Relaxed crystal structures

TiAlGe (I41/amd), relaxed in r2SCAN:
{"group": "I4_1/amd", "origin": 1, "cell": {"a": 3.791, "c": 26.53}, "sites": [["Ti", "8e", 0, 0, 0.0749], ["Al", "8e", 0, 0, 0.2499], ["Ge", "8e", 0, 0, 0.4141]]}

TiAlGe (I41/amd), relaxed in r2SCAN:
{"group": "I4_1/amd", "origin": 1, "cell": {"a": 3.995, "c": 24.023}, "sites": [["Ti", "8e", 0, 0, 0.0716], ["Ge", "8e", 0, 0, 0.2503], ["Al", "8e", 0, 0, 0.4103]]}

TiReGe (P4/nmm), relaxed in r2SCAN:
{"group": "P4/nmm", "origin": 2, "cell": {"a": 3.787, "c": 6.643}, "sites": [["Re", "2a", 0.75, 0.25, 0], ["Ge", "2c", 0.25, 0.25, 0.2776], ["Ti", "2c", 0.25, 0.25, 0.6745]]}

LuTiGe (I4/mmm), relaxed in r2SCAN:
{"group": "I4/mmm", "cell": {"a": 3.994, "c": 15.048}, "sites": [["Ti", "4c", 0, 0.5, 0], ["Ge", "4e", 0, 0, 0.1266], ["Lu", "4e", 0, 0, 0.3253]]}

LuTiGe (I4/mmm), no spin, relaxed in r2SCAN:
{"group": "I4/mmm", "cell": {"a": 3.992, "c": 14.97}, "sites": [["Ti", "4c", 0, 0.5, 0], ["Ge", "4e", 0, 0, 0.1268], ["Lu", "4e", 0, 0, 0.3266]]}

YbTiGe (P4/nmm), relaxed in r2SCAN:
{"group": "P4/nmm", "origin": 2, "cell": {"a": 4.057, "c": 7.684}, "sites": [["Ti", "2a", 0.75, 0.25, 0], ["Ge", "2c", 0.25, 0.25, 0.2405], ["Yb", "2c", 0.25, 0.25, 0.6548]]}

TiAlGe (Cmcm), no spin, relaxed in r2SCAN:
{"group": "Cmcm", "cell": {"a": 3.757, "b": 13.47, "c": 3.724}, "sites": [["Ti", "4c", 0, 0.0888, 0.25], ["Ge", "4c", 0, 0.4248, 0.25], ["Al", "4c", 0, 0.751, 0.25]]}
